Relaxed crystal structures

YCo(CN)6 (P63/mmc), relaxed in r2SCAN:
{"group": "P6_3/mmc", "cell": {"a": 7.413, "c": 13.001}, "sites": [["Y", "2c", "1/3", "2/3", 0.25], ["Co", "2a", 0, 0, 0], ["C", "12k", 0.1183, 0.2366, 0.0833], ["N", "12k", 0.191, 0.382, 0.136]]}

Y2ZnCo2(CN)12 (P1), no spin, relaxed in r2SCAN:
{"group": "P1", "cell": {"a": 7.379, "b": 7.345, "c": 13.01, "alpha": 84.3, "beta": 95.5, "gamma": 113.94}, "sites": [["Y", "1a", 0.3333, 0.6667, 0.25], ["Y", "1a", 0.6804, 0.3134, 0.7299], ["Co", "1a", 0.0537, -0.1017, -0.0935], ["Co", "1a", 0.0049, -0.0082, 0.4882], ["Zn", "1a", -0.0065, 0.0574, 0.0368], ["C", "1a", 0.2086, 0.2748, 0.105], ["C", "1a", 0.7339, 0.9451, 0.0954], ["C", "1a", 0.1048, 0.7713, 0.0254], ["C", "1a", 0.9209, 0.7562, 0.5743], ["C", "1a", 0.2361, 0.1097, 0.5737], ["C", "1a", 0.8685, 0.0937, 0.5634], ["C", "1a", 0.3156, 0.0517, 0.8907], ["C", "1a", 0.8131, 0.6983, 0.8745], ["C", "1a", 0.9766, 0.0923, 0.8465], ["C", "1a", 0.7703, 0.8705, 0.4077], ["C", "1a", 0.0911, 0.2289, 0.4042], ["C", "1a", 0.1332, 0.8926, 0.4056], ["N", "1a", 0.3207, 0.403, 0.1525], ["N", "1a", 0.5892, 0.867, 0.1383], ["N", "1a", 0.1346, 0.7171, 0.1109], ["N", "1a", 0.8584, 0.6083, 0.6254], ["N", "1a", 0.3794, 0.1885, 0.6251], ["N", "1a", 0.782, 0.1576, 0.6084], ["N", "1a", 0.475, 0.1238, 0.8604], ["N", "1a", 0.6929, 0.5649, 0.8318], ["N", "1a", 0.9198, 0.2197, 0.8237], ["N", "1a", 0.621, 0.787, 0.3618], ["N", "1a", 0.155, 0.3787, 0.3546], ["N", "1a", 0.2068, 0.8328, 0.3499]]}

YCo(CN)6 (P63/mmc), relaxed in LDA:
{"group": "P6_3/mmc", "cell": {"a": 7.306, "c": 12.812}, "sites": [["Y", "2c", "1/3", "2/3", 0.25], ["Co", "2a", 0, 0, 0], ["C", "12k", 0.1175, 0.235, 0.083], ["N", "12k", 0.1913, 0.3826, 0.1366]]}
